Relaxed point defects in In2Te2Ba (R-3m)

Each is one defect in a periodic cell, named by the atoms that it adds and removes. Nearby atoms may have rearranged, and its site needn't be the most stable one. Unless it was free, the lattice is the bulk crystal's, which may come from another functional.

One Te vacancy (Ba10In20Te19, charge +2), loosely relaxed in r2SCAN:
49
Lattice="4.7764 5.5153 9.373 11.9409 -4.1365 0 7.1646 6.8941 -9.373" pbc="T T T"
Te 9.548 5.525 -7.203
Te 14.342 5.538 -7.234
In 7.15 4.114 -5.559
In 16.707 4.14 -5.598
In 11.959 4.154 -5.62
In 9.515 8.268 -5.642
In 11.86 6.932 -3.851
In 16.706 6.945 -3.852
In 4.715 2.719 -3.844
In 9.583 2.769 -3.825
In 7.168 6.877 -3.815
In 14.312 2.907 -3.701
Te 7.176 1.292 -2.21
Te 2.389 1.368 -2.159
Te 11.969 1.397 -2.193
Te 14.291 5.551 -2.177
Te 11.944 9.679 -2.2
Te 16.73 1.423 -2.125
Te 9.522 5.537 -2.119
Te 19.092 5.482 -2.106
Ba 7.147 3.994 -0.129
Ba 9.662 8.321 -0.071
Ba 0.014 0.007 0.016
Ba 4.769 -0.017 -0.003
Ba 9.585 -0.019 -0.025
Ba 14.329 -0.002 -0.025
Ba 11.91 4.126 0.001
Ba 16.601 4.186 -0.049
Ba 14.335 8.319 0.007
Ba 19.108 8.29 0.009
Te 11.943 -1.371 2.147
Te 14.336 2.742 2.15
Te 4.773 2.779 2.142
Te 9.533 2.769 2.141
Te 11.943 6.889 2.148
Te 16.73 6.903 2.15
Te 21.476 6.89 2.154
In 11.939 1.353 3.717
In 7.136 1.386 3.789
In 14.335 5.498 3.802
In 19.116 5.899 3.94
In 16.396 1.177 3.969
In 9.938 5.309 3.96
In 16.807 4.118 5.518
In 7.219 4.231 5.49
In 14.177 -0.113 5.652
In 12.078 3.985 5.673
Te 14.342 2.709 7.198
Te 9.575 2.757 7.186

One Te vacancy (Ba10In20Te19, charge -2), relaxed in r2SCAN:
49
Lattice="4.7764 5.5153 9.373 11.9409 -4.1365 0 7.1646 6.8941 -9.373" pbc="T T T"
Ba 19.118 2.819 -9.24
Te 16.71 1.422 -7.163
Te 14.317 5.539 -7.192
Te 9.569 5.573 -7.151
In 7.196 4.21 -5.549
In 9.465 8.359 -5.476
In 12.202 4.028 -5.34
In 16.095 4.012 -5.067
In 14.216 1.647 -4.333
In 11.979 6.914 -3.762
In 16.749 6.893 -3.756
In 7.026 7.053 -3.787
In 4.857 2.778 -3.74
In 9.539 2.856 -3.732
Te 16.65 1.348 -2.126
Te 2.402 1.409 -2.073
Te 11.945 1.356 -2.143
Te 7.17 1.457 -2.106
Te 9.51 5.586 -2.056
Te 11.98 9.721 -2.092
Te 18.999 5.458 -1.999
Te 14.304 5.588 -2.037
Ba 4.789 0.015 0.015
Ba 9.572 -0.004 0.015
Ba 11.915 4.134 0.026
Ba 7.107 4.182 0.041
Ba 19.128 8.295 -0.023
Ba 9.567 8.353 0.029
Ba 14.295 0.025 0.105
Ba 16.639 4.114 0.07
Ba 14.355 8.321 0.101
Te 9.47 2.794 2.128
Te 4.77 2.697 2.179
Te 14.291 2.778 2.235
Te 11.943 6.934 2.156
Te 16.753 6.873 2.214
Te 11.948 -1.303 2.255
In 17.235 1.635 3.029
In 19.311 4.777 3.21
In 9.116 5.87 3.304
In 7.193 1.443 3.822
In 14.273 5.495 3.926
In 12.408 1.103 4.362
In 11.117 3.989 4.863
In 15.264 0.59 5.162
In 16.775 4.059 5.505
In 7.1 4.244 5.539
Te 9.474 2.786 7.249
Te 14.451 2.747 7.28

One Te vacancy (Ba10In20Te19, charge +1, atomic moments summing to 0.3 μB), loosely relaxed in r2SCAN:
49
Lattice="4.7764 5.5153 9.373 11.9409 -4.1365 0 7.1646 6.8941 -9.373" pbc="T T T"
Te 9.554 5.531 -7.22
Te 14.337 5.534 -7.234
In 7.162 4.137 -5.569
In 11.955 4.158 -5.603
In 16.714 4.151 -5.587
In 9.528 8.261 -5.607
In 4.753 2.748 -3.83
In 9.568 2.771 -3.801
In 14.328 2.775 -3.766
In 7.162 6.898 -3.785
In 11.911 6.918 -3.802
In 16.705 6.91 -3.791
Te 2.394 1.37 -2.175
Te 7.177 1.367 -2.157
Te 11.953 1.374 -2.172
Te 11.93 9.647 -2.151
Te 16.731 1.4 -2.118
Te 9.541 5.539 -2.118
Te 14.339 5.5 -2.147
Te 19.096 5.494 -2.105
Ba 4.778 -0.006 -0.011
Ba 9.57 -0.016 -0.022
Ba 14.332 -0.005 -0.02
Ba 7.162 4.112 -0.026
Ba 11.927 4.124 -0.007
Ba 16.684 4.134 0.019
Ba 9.579 8.285 0.008
Ba 14.323 8.294 0.003
Ba 19.111 8.284 0.002
Te 11.938 -1.378 2.149
Te 14.315 2.732 2.149
Te 4.769 2.758 2.137
Te 11.95 6.884 2.145
Te 16.722 6.917 2.144
Te 9.555 2.75 2.154
Te 21.494 6.92 2.151
In 11.931 1.342 3.774
In 16.572 1.273 3.806
In 7.158 1.368 3.793
In 9.715 5.427 3.798
In 14.333 5.499 3.801
In 19.112 5.682 3.786
In 16.766 4.11 5.528
In 7.183 4.194 5.513
In 14.283 -0.019 5.596
In 11.95 4.089 5.598
Te 14.316 2.735 7.195
Te 9.557 2.753 7.208
Ba 16.721 1.385 9.363

One Ba vacancy (Ba9In20Te20, charge -2), relaxed in r2SCAN:
49
Lattice="4.7764 5.5153 9.373 11.9409 -4.1365 0 7.1646 6.8941 -9.373" pbc="T T T"
Te 9.545 5.533 -7.188
Te 14.319 5.527 -7.249
In 16.745 4.117 -5.607
In 7.11 4.151 -5.586
In 11.815 4.256 -5.566
In 9.488 8.239 -5.6
In 4.688 2.701 -3.769
In 9.502 2.762 -3.788
In 14.267 2.823 -3.846
In 7.136 6.88 -3.767
In 16.708 6.889 -3.783
In 11.927 7.048 -3.788
Te 11.958 9.668 -2.184
Te 7.167 1.346 -2.121
Te 11.938 1.372 -2.141
Te 16.699 1.361 -2.125
Te 9.555 5.539 -2.125
Te 19.111 5.508 -2.143
Te 14.324 5.552 -2.121
Ba 9.581 -0.09 -0.025
Ba 14.285 -0.083 -0.014
Ba 4.705 -0.014 -0.008
Ba 7.171 4.127 -0.012
Ba 11.943 4.134 -0.005
Ba 16.718 4.143 0
Ba 19.184 8.279 -0.008
Ba 9.602 8.352 0.001
Ba 14.309 8.359 0.011
Te 9.564 2.717 2.11
Te 14.334 2.731 2.112
Te 4.775 2.757 2.127
Te 7.191 6.909 2.112
Te 11.952 6.896 2.129
Te 16.722 6.925 2.11
Te 11.929 -1.398 2.169
Te 21.503 6.915 2.175
In 11.96 1.221 3.773
In 7.182 1.378 3.77
In 16.755 1.39 3.753
In 9.623 5.447 3.836
In 14.388 5.509 3.777
In 19.2 5.57 3.756
In 14.399 0.025 5.581
In 12.074 4.012 5.552
In 16.78 4.117 5.574
In 7.145 4.151 5.592
Te 9.569 2.739 7.234
Te 14.344 2.733 7.174
Te 7.164 6.87 7.185

One interstitial Te atom (Ba10In20Te21, charge -2), loosely relaxed in r2SCAN:
51
Lattice="4.7764 5.5153 9.373 11.9409 -4.1365 0 7.1646 6.8941 -9.373" pbc="T T T"
Te 9.571 5.352 -7.41
Te 14.299 5.465 -7.299
In 11.926 4.1 -5.671
In 16.642 4.084 -5.651
In 7.228 4.094 -5.641
In 9.398 8.018 -5.484
In 11.993 6.859 -3.953
In 16.663 6.836 -3.943
In 14.28 2.697 -3.847
In 4.772 2.771 -3.829
In 9.591 2.759 -3.822
In 6.97 6.835 -3.824
Te 9.535 5.555 -2.26
In 21.511 6.901 -2.29
Te 12.338 9.462 -2.255
Te 2.398 1.41 -2.164
Te 7.173 1.448 -2.205
Te 18.784 5.338 -2.171
Te 14.332 5.426 -2.25
Te 16.55 1.3 -2.135
Te 11.96 1.365 -2.121
Ba 9.639 8.356 -0.152
Ba 4.789 -0.03 -0.097
Ba 7.139 4.232 -0.128
Ba 11.885 4.202 -0.132
Ba 14.508 8.13 -0.075
Ba 19.212 8.225 -0.062
Ba 11.917 12.301 -0.124
Ba 16.647 4.063 0.038
Ba 9.517 0.097 0.052
Ba 14.245 -0.052 0.24
Te 4.966 2.679 1.948
Te 11.709 -1.632 1.982
Te 9.479 2.935 2.007
Te 14.186 2.963 2.035
Te 11.982 6.941 2.034
Te 7.315 7.008 1.986
Te 16.831 6.861 2.111
Te 21.529 6.836 2.158
In 7.182 1.471 3.683
In 14.327 5.538 3.726
In 19.176 5.453 3.737
In 9.586 5.588 3.662
In 16.84 1.363 3.873
In 11.829 1.603 3.924
Te 14.282 -0.054 4.364
In 7.313 4.173 5.504
In 16.764 4.217 5.497
In 11.933 4.293 5.503
Te 9.663 2.746 7.153
Te 14.307 3.127 7.158

One interstitial Te atom (Ba10In20Te21, charge -3, atomic moments summing to 0.5 μB), relaxed in r2SCAN:
51
Lattice="4.7764 5.5153 9.373 11.9409 -4.1365 0 7.1646 6.8941 -9.373" pbc="T T T"
Te 9.564 5.413 -7.418
Te 14.286 5.446 -7.321
In 7.24 4.125 -5.62
In 16.609 4.052 -5.632
In 11.945 4.154 -5.633
In 9.356 7.714 -5.11
In 12.14 7.138 -4.2
In 16.694 6.78 -3.948
In 14.272 2.664 -3.77
In 4.712 2.8 -3.794
In 9.605 2.779 -3.804
In 6.834 6.813 -3.769
Te 7.138 1.464 -2.252
Te 9.551 5.555 -2.267
In 21.516 6.938 -2.344
Te 12.378 9.506 -2.268
Te 14.403 5.442 -2.23
Te 11.926 1.342 -2.095
Te 2.374 1.4 -2.143
Te 18.818 5.315 -2.147
Te 16.301 1.184 -1.944
Ba 11.947 4.231 -0.183
Ba 7.158 4.288 -0.202
Ba 9.668 8.352 -0.191
Ba 4.795 -0.006 -0.096
Ba 14.528 8.166 -0.086
Ba 19.195 8.219 -0.068
Ba 11.901 12.329 -0.117
Ba 9.431 0.166 0.016
Ba 16.643 4.036 0.033
Ba 14.196 -0.124 0.45
Te 9.563 3.038 1.938
Te 11.539 -1.572 1.967
Te 5.098 2.702 1.962
Te 7.336 7.028 1.961
Te 12.007 6.985 2.004
Te 14.198 2.954 2.086
Te 21.519 6.834 2.144
Te 16.822 6.868 2.107
In 7.34 1.432 3.635
In 9.603 5.639 3.614
In 19.164 5.465 3.724
In 14.322 5.573 3.719
In 16.829 1.284 3.851
In 11.88 1.502 3.881
Te 14.291 -0.257 4.285
In 11.908 4.273 5.427
In 7.36 4.172 5.472
In 16.752 4.208 5.484
Te 9.679 2.766 7.14
Te 14.279 3.135 7.129

One interstitial Ba atom (Ba11In20Te20, charge +2), relaxed in r2SCAN:
51
Lattice="4.7764 5.5153 9.373 11.9409 -4.1365 0 7.1646 6.8941 -9.373" pbc="T T T"
Te 9.446 5.395 -7.281
Te 14.303 5.403 -7.208
In 7.264 4.118 -5.738
In 9.456 8.128 -5.659
In 11.86 4.049 -5.614
In 16.643 4.049 -5.602
In 14.267 2.75 -3.87
In 5.253 2.993 -3.861
In 11.789 6.833 -3.866
In 16.551 6.799 -3.892
In 9.479 2.72 -3.828
In 7.039 6.803 -3.837
Te 14.158 5.44 -2.257
Te 11.795 9.651 -2.322
Te 7.14 1.284 -2.223
Te 16.585 1.302 -2.225
Te 11.852 1.371 -2.153
Te 9.427 5.424 -2.238
Te 18.887 5.385 -2.17
Te 2.262 1.18 -1.597
Ba 14.215 8.247 -0.208
Ba 7.032 4.034 -0.076
Ba 11.79 4.116 -0.066
Ba 16.476 4.074 -0.068
Ba 9.455 8.197 -0.132
Ba 9.478 -0.122 -0.049
Ba 23.651 8.144 0.049
Ba 19.05 8.184 -0.033
Ba 4.801 -0.128 0.052
Ba 14.214 -0.047 0.064
Te 7.008 6.864 1.762
Te 16.552 6.904 2.012
Te 4.682 2.59 2.124
Te 9.43 2.668 2.06
Te 14.088 2.772 2.108
Te 11.906 6.899 2.053
Te 11.786 -1.458 2.162
Te 21.375 6.769 2.163
In 9.716 5.314 3.637
In 18.908 5.705 3.576
In 11.734 1.341 3.699
In 14.193 5.523 3.665
In 7.028 1.292 3.752
Ba 16.511 1.258 4.135
In 7.5 7.136 4.887
In 13.743 -0.317 5.535
In 11.972 4.047 5.506
In 16.496 4.485 5.577
In 7.355 3.901 5.708
Te 14.256 2.662 7.065
Te 9.591 2.674 7.169

One interstitial Ba atom (Ba11In20Te20, charge +1, atomic moments summing to 0.5 μB), relaxed in r2SCAN:
51
Lattice="4.7764 5.5153 9.373 11.9409 -4.1365 0 7.1646 6.8941 -9.373" pbc="T T T"
Te 9.57 5.436 -7.346
Te 14.416 5.36 -7.181
In 9.484 8.109 -5.697
In 7.448 4.047 -5.611
In 16.699 4.01 -5.607
In 11.863 4.069 -5.636
In 5.144 2.97 -4.044
In 7.068 6.772 -3.856
In 11.817 6.846 -3.878
In 16.548 6.774 -3.892
In 9.542 2.665 -3.803
In 14.293 2.82 -3.841
Te 11.769 9.654 -2.324
Te 7.179 1.265 -2.245
Te 11.901 1.329 -2.167
Te 16.582 1.315 -2.227
Te 9.468 5.411 -2.234
Te 14.181 5.431 -2.213
Te 18.863 5.373 -2.145
Te 2.393 0.987 -1.489
Ba 14.205 8.282 -0.21
Ba 9.516 -0.133 -0.068
Ba 7.042 4.019 -0.132
Ba 9.421 8.187 -0.124
Ba 14.263 -0.12 -0.003
Ba 16.511 4.033 -0.009
Ba 11.789 4.107 -0.042
Ba 19.05 8.187 -0.028
Ba 4.994 -0.189 0.086
Ba 23.643 8.108 0.076
Te 7.056 6.764 1.865
Te 16.518 6.914 1.989
Te 11.852 6.95 1.996
Te 11.84 -1.471 2.126
Te 4.719 2.57 2.096
Te 9.401 2.663 2.054
Te 14.074 2.708 2.083
Te 21.34 6.765 2.163
In 9.459 5.467 3.619
In 14.074 5.532 3.584
In 11.708 1.329 3.696
In 18.897 5.88 3.65
In 7.073 1.364 3.789
Ba 16.481 1.215 4.122
In 7.172 7.391 5.083
In 16.256 4.513 5.408
In 13.728 -0.33 5.538
In 11.897 4.082 5.454
In 7.376 4.072 5.806
Te 14.267 2.643 7.056
Te 9.597 2.661 7.155

One interstitial In atom (Ba10In21Te20, charge +3), relaxed in r2SCAN:
51
Lattice="4.7764 5.5153 9.373 11.9409 -4.1365 0 7.1646 6.8941 -9.373" pbc="T T T"
Te 9.535 5.521 -7.168
Te 14.263 5.543 -7.164
In 7.166 3.953 -5.881
In 15.891 3.791 -5.554
In 11.813 4.099 -5.547
In 9.846 8.3 -5.465
In 18.525 4.358 -4.701
In 16.642 7.165 -3.877
In 9.502 2.636 -3.801
In 4.758 2.705 -3.811
In 7.28 5.926 -3.796
In 12.134 6.938 -3.801
In 14.069 2.708 -3.59
Te 16.736 1.399 -2.209
Te 9.597 5.468 -2.182
Te 14.349 5.506 -2.189
Te 19.144 5.699 -2.237
Te 2.402 1.426 -2.141
Te 7.198 1.407 -2.108
Te 11.953 1.374 -2.125
Te 11.99 9.712 -2.137
Ba 9.548 8.307 -0.098
Ba 11.96 -4.068 0.032
Ba 4.748 0.045 -0.001
Ba 14.418 0.04 0.016
Ba 7.199 4.179 0.028
Ba 11.985 4.161 0.017
Ba 16.789 4.201 -0.045
Ba 14.372 8.301 -0.025
Ba 19.104 8.361 -0.047
Ba 9.556 0.027 0.108
Te 14.4 2.833 2.119
Te 11.93 6.949 2.128
Te 16.754 6.934 2.132
Te 7.203 6.962 2.13
Te 12.08 -1.245 2.21
Te 4.846 2.801 2.155
Te 9.584 2.836 2.169
Te 21.48 6.898 2.166
In 16.811 1.436 3.731
In 12.042 1.55 3.845
In 7.183 1.593 3.785
In 9.507 5.494 3.814
In 14.46 5.477 3.772
In 19.043 5.471 3.805
In 14.473 0.171 5.554
In 16.729 4.073 5.594
In 7.15 4.224 5.639
In 11.983 4.263 5.591
Te 9.557 2.857 7.21
Te 14.389 2.849 7.255

One interstitial In atom (Ba10In21Te20, charge +2, atomic moments summing to 0.6 μB), relaxed in r2SCAN:
51
Lattice="4.7764 5.5153 9.373 11.9409 -4.1365 0 7.1646 6.8941 -9.373" pbc="T T T"
Te 16.725 1.384 -7.176
Te 9.527 5.543 -7.169
Te 14.266 5.604 -7.156
In 7.069 3.877 -5.775
In 11.868 4.145 -5.58
In 16.266 4.039 -5.46
In 10.097 8.109 -5.474
In 19.197 4.512 -4.768
In 4.696 2.722 -3.809
In 9.526 2.697 -3.82
In 14.112 2.685 -3.784
In 7.201 5.977 -3.778
In 16.721 7.079 -3.794
In 12.166 6.884 -3.697
Te 2.369 1.397 -2.156
Te 7.092 1.443 -2.181
Te 11.929 1.373 -2.155
Te 16.706 1.38 -2.172
Te 14.318 5.519 -2.158
Te 9.609 5.461 -2.133
Te 19.106 5.734 -2.064
Te 11.961 9.678 -2.145
Ba 11.907 -4.067 0.021
Ba 4.738 0.041 -0.008
Ba 14.373 0.034 -0.012
Ba 9.438 0.076 -0.042
Ba 11.965 4.097 0.026
Ba 7.173 4.167 0.025
Ba 16.747 4.198 -0.007
Ba 9.53 8.317 -0.043
Ba 14.353 8.31 -0.004
Ba 19.118 8.405 0.061
Te 11.888 -1.148 1.934
Te 14.38 2.803 2.141
Te 7.162 6.942 2.14
Te 11.916 6.886 2.103
Te 4.814 2.79 2.175
Te 9.54 2.813 2.167
Te 16.709 6.936 2.154
In 7.211 1.48 3.796
In 11.971 1.478 3.75
In 16.773 1.454 3.781
In 9.503 5.498 3.803
In 14.396 5.48 3.787
In 19.062 5.501 3.774
In 14.409 0.183 5.571
In 16.717 4.133 5.597
In 7.155 4.177 5.615
In 11.938 4.202 5.575
Te 9.551 2.829 7.232
Te 14.337 2.838 7.224

Te in place of one Ba atom (Ba9In20Te21, charge -2), relaxed in r2SCAN:
50
Lattice="4.7764 5.5153 9.373 11.9409 -4.1365 0 7.1646 6.8941 -9.373" pbc="T T T"
Te 14.281 5.54 -7.221
Te 16.55 1.414 -7.014
Te 9.699 5.486 -6.891
In 11.941 4.023 -5.562
In 16.731 4.173 -5.579
In 7.04 4.172 -5.532
In 9.527 8.336 -5.525
In 4.714 2.751 -3.755
In 14.326 2.784 -3.777
In 11.957 6.584 -3.841
In 7.142 6.948 -3.775
In 16.737 6.929 -3.79
In 9.461 2.793 -3.748
Te 11.89 9.511 -2.665
Te 2.44 1.473 -2.245
Te 7.099 1.374 -2.071
Te 11.913 1.39 -2.103
Te 16.711 1.399 -2.101
Te 14.364 5.524 -2.087
Te 9.551 5.569 -2.104
Te 19.119 5.584 -2.139
Te 12.302 11.026 -0.344
Ba 9.535 -0.063 -0.003
Ba 4.541 -0.016 0.046
Ba 14.26 -0.046 0.016
Ba 7.159 4.178 0.012
Ba 11.937 4.163 0.007
Ba 16.773 4.16 0.015
Ba 19.19 8.324 0.015
Ba 14.302 8.393 -0.007
Ba 9.751 8.555 -0.041
Te 4.765 2.793 2.145
Te 9.543 2.775 2.104
Te 14.335 2.798 2.113
Te 11.959 6.926 2.139
Te 16.715 6.938 2.13
Te 7.254 6.985 2.093
Te 11.88 -1.331 2.171
In 11.872 1.349 3.705
In 7.141 1.408 3.815
In 16.769 1.45 3.767
In 14.338 5.522 3.82
In 19.126 5.547 3.844
In 9.677 5.569 3.786
In 14.215 0.198 5.451
In 7.294 4.294 5.487
In 12.011 4.08 5.58
In 16.759 4.191 5.585
Te 9.57 2.788 7.23
Te 14.276 2.794 7.155

Te in place of one Ba atom (Ba9In20Te21, charge -4), loosely relaxed in r2SCAN:
50
Lattice="4.7764 5.5153 9.373 11.9409 -4.1365 0 7.1646 6.8941 -9.373" pbc="T T T"
Te 14.291 5.484 -7.238
Te 9.954 4.94 -6.873
In 9.125 7.926 -6.068
In 7.182 4.131 -5.65
In 16.701 4.152 -5.617
In 12.123 3.871 -5.373
In 11.617 7.067 -4.06
In 4.857 2.811 -3.941
In 9.51 2.723 -3.782
In 14.448 2.723 -3.751
In 7.106 6.876 -3.796
In 16.658 6.876 -3.775
Te 11.878 9.598 -2.307
Te 9.517 5.533 -2.156
Te 19.085 5.479 -2.159
Te 11.976 1.282 -2.063
Te 16.694 1.269 -2.06
Te 14.351 5.474 -2.104
Te 7.095 1.399 -2.046
Ba 11.943 4.107 -0.05
Ba 14.26 8.333 -0.089
Ba 19.166 8.306 -0.072
Ba 9.515 -0.094 -0.022
Ba 7.149 4.143 0.02
Ba 16.685 4.072 -0.018
Ba 9.601 8.367 -0.041
Ba 14.12 -0.388 0.095
Ba 4.441 -0.005 0.069
Te 1.065 0.546 0.626
Te 16.768 6.826 2.041
Te 14.291 2.724 2.112
Te 9.52 2.81 2.099
Te 7.177 6.932 2.093
Te 11.943 6.885 2.059
Te 21.481 6.938 2.11
Te 4.843 2.785 2.168
Te 11.624 -0.856 2.518
In 19.236 5.593 3.707
In 7.126 1.374 3.811
In 16.731 1.398 3.759
In 14.393 5.427 3.767
In 9.591 5.526 3.827
In 11.763 1.614 3.98
In 14.3 -0.035 5.467
In 16.841 4.178 5.511
In 7.117 4.157 5.554
In 12.036 4.198 5.612
Te 7.389 7.01 6.783
Te 14.272 2.818 7.121
Te 9.498 2.821 7.26

Te in place of one In atom (Ba10In19Te21, charge +1), loosely relaxed in r2SCAN:
50
Lattice="4.7764 5.5153 9.373 11.9409 -4.1365 0 7.1646 6.8941 -9.373" pbc="T T T"
Te 9.553 5.561 -7.178
Te 14.305 5.654 -7.19
In 12.008 4.097 -5.569
In 9.345 8.149 -5.526
In 16.897 3.968 -5.425
In 7.193 4.275 -5.417
In 4.767 2.689 -3.862
Te 7.194 6.911 -3.882
In 14.326 2.744 -3.825
In 9.568 2.762 -3.836
In 11.944 6.949 -3.781
In 16.724 6.93 -3.791
Te 16.513 1.241 -2.168
Te 7.179 1.344 -2.183
Te 11.976 1.314 -2.189
Te 2.393 1.371 -2.171
Te 14.315 5.553 -2.196
Te 11.937 9.666 -2.15
Te 9.816 5.356 -2.079
Te 19.115 5.965 -2.033
Ba 16.779 4.139 -0.161
Ba 7.174 4.166 -0.107
Ba 9.491 8.248 -0.114
Ba 4.767 0.033 0.008
Ba 9.559 -0.007 -0.021
Ba 12.048 4.034 0.032
Ba 14.286 8.274 0.036
Ba 14.3 -0.061 0.065
Ba 19.105 8.413 0.158
Te 9.524 2.737 2.136
Te 11.877 6.805 2.093
Te 7.135 6.89 2.098
Te 16.685 6.869 2.138
Te 11.905 -1.443 2.224
Te 14.407 2.739 2.153
Te 4.816 2.784 2.163
Te 21.543 6.888 2.18
In 9.585 5.49 3.717
In 16.725 1.34 3.79
In 7.153 1.393 3.809
In 11.941 1.432 3.826
In 14.253 5.525 3.77
In 19.089 5.488 3.764
In 16.674 4.138 5.522
In 14.314 0.001 5.607
In 11.894 4.147 5.584
In 7.188 4.15 5.561
Te 14.333 2.747 7.179
Te 9.524 2.788 7.237
Ba 4.774 5.505 9.351

Ba in place of one Te atom (Ba11In20Te19, charge +2, atomic moments summing to 0.6 μB), relaxed in r2SCAN:
50
Lattice="4.7764 5.5153 9.373 11.9409 -4.1365 0 7.1646 6.8941 -9.373" pbc="T T T"
Te 9.595 5.519 -7.256
Te 14.333 5.528 -7.29
In 11.942 4.178 -5.658
In 9.511 8.256 -5.657
In 7.246 4.13 -5.648
In 16.77 4.169 -5.649
In 14.413 0.714 -5.367
In 7.179 6.856 -3.859
In 11.864 6.939 -3.859
In 16.736 6.949 -3.887
In 4.971 2.821 -3.795
In 9.576 2.782 -3.842
In 14.29 3.079 -3.693
Te 7.198 1.449 -2.166
Te 11.951 1.432 -2.211
Te 16.753 1.397 -2.216
Te 9.566 5.524 -2.202
Te 19.126 5.484 -2.171
Te 14.341 5.559 -2.159
Te 11.896 9.587 -2.164
Ba 4.796 -0.001 -0.087
Ba 9.585 -0.048 -0.076
Ba 14.341 -0.011 -0.103
Ba 16.681 4.134 -0.088
Ba 11.925 4.105 -0.025
Ba 7.212 4.194 -0.002
Ba 9.564 8.195 0.021
Ba 14.374 8.316 -0.021
Ba 19.117 8.266 -0.016
Te 11.967 -1.384 2.096
Te 9.61 2.618 2.102
Te 4.757 2.734 2.082
Te 14.332 2.727 2.107
Te 12.101 6.871 2.105
Te 16.757 6.881 2.134
Te 21.518 6.901 2.12
In 9.892 5.285 3.539
Ba 7.02 7.017 3.638
In 7.13 1.282 3.714
In 11.972 1.328 3.71
In 14.357 5.519 3.778
In 16.154 0.973 3.927
In 7.166 3.937 5.549
In 11.922 4.173 5.542
In 14.105 -0.07 5.72
In 16.525 4.209 5.66
Te 9.55 2.741 7.153
Te 14.346 2.669 7.213
Te 7.18 6.864 7.152
Ba 4.807 5.491 9.328

Ba in place of one Te atom (Ba11In20Te19, charge +4), relaxed in r2SCAN:
50
Lattice="4.7764 5.5153 9.373 11.9409 -4.1365 0 7.1646 6.8941 -9.373" pbc="T T T"
Te 14.331 5.537 -7.266
Te 9.552 5.536 -7.236
In 11.945 4.174 -5.669
In 9.523 8.266 -5.702
In 16.753 4.142 -5.64
In 7.223 4.152 -5.633
In 14.376 0.671 -5.384
In 9.592 2.788 -3.87
In 7.195 6.875 -3.863
In 11.83 6.932 -3.899
In 16.687 6.949 -3.924
In 4.984 2.884 -3.758
In 14.279 3.059 -3.703
Te 7.207 1.289 -2.261
Te 2.38 1.378 -2.198
Te 11.949 1.441 -2.213
Te 16.771 1.451 -2.17
Te 9.531 5.537 -2.186
Te 14.26 5.587 -2.226
Te 11.965 9.653 -2.245
Te 19.093 5.473 -2.143
Ba 7.174 3.94 -0.229
Ba 16.52 4.242 -0.16
Ba 9.733 8.336 -0.189
Ba 4.77 -0.009 -0.074
Ba 14.344 -0.002 -0.093
Ba 9.582 0.001 -0.025
Ba 11.888 4.141 -0.023
Ba 14.35 8.317 0.001
Ba 19.118 8.271 0.016
Te 11.965 -1.366 2.111
Te 14.333 2.75 2.105
Te 4.781 2.783 2.095
Te 9.517 2.78 2.127
Te 11.937 6.895 2.128
Te 16.741 6.879 2.135
Te 21.505 6.865 2.121
In 7.094 1.304 3.698
In 11.923 1.348 3.651
In 14.299 5.528 3.719
Ba 7.169 6.899 3.77
In 16.151 1.031 3.978
In 10.142 5.182 3.991
In 14.064 -0.19 5.646
In 7.249 3.878 5.562
In 16.567 4.325 5.601
In 12.148 3.914 5.685
Te 9.596 2.701 7.171
Te 14.339 2.713 7.18
Ba 4.817 5.527 9.339

Ba in place of one Te atom (Ba11In20Te19, charge +3, atomic moments summing to 0.2 μB), relaxed in r2SCAN:
50
Lattice="4.7764 5.5153 9.373 11.9409 -4.1365 0 7.1646 6.8941 -9.373" pbc="T T T"
Te 9.558 5.534 -7.251
Te 14.33 5.536 -7.276
In 11.944 4.175 -5.661
In 9.536 8.252 -5.689
In 7.215 4.145 -5.638
In 16.756 4.158 -5.645
In 14.375 0.674 -5.409
In 9.581 2.788 -3.863
In 7.19 6.875 -3.868
In 11.876 6.927 -3.874
In 16.687 6.942 -3.901
In 4.962 2.848 -3.765
In 14.308 3.049 -3.698
Te 7.212 1.351 -2.214
Te 11.95 1.423 -2.218
Te 16.726 1.429 -2.227
Te 9.565 5.529 -2.232
Te 19.077 5.5 -2.186
Te 14.329 5.554 -2.183
Te 11.92 9.63 -2.206
Ba 7.169 4.114 -0.158
Ba 4.78 0.002 -0.079
Ba 14.336 -0.008 -0.096
Ba 16.663 4.143 -0.068
Ba 9.59 8.269 -0.111
Ba 9.574 0.013 -0.027
Ba 11.912 4.135 -0.04
Ba 14.34 8.305 -0.012
Ba 19.105 8.276 0.001
Te 11.962 -1.371 2.104
Te 14.31 2.733 2.109
Te 4.768 2.764 2.088
Te 9.539 2.771 2.119
Te 11.953 6.882 2.116
Te 16.736 6.9 2.128
Te 21.508 6.9 2.117
Ba 7.168 6.896 3.642
In 7.11 1.312 3.704
In 11.919 1.349 3.676
In 14.31 5.534 3.727
In 16.153 1.018 3.948
In 10.133 5.174 3.961
In 14.072 -0.172 5.648
In 7.187 3.914 5.576
In 16.598 4.293 5.596
In 12.136 3.963 5.707
Te 9.582 2.725 7.171
Te 14.34 2.721 7.184
Te 7.156 6.885 7.163
Ba 4.814 5.513 9.33
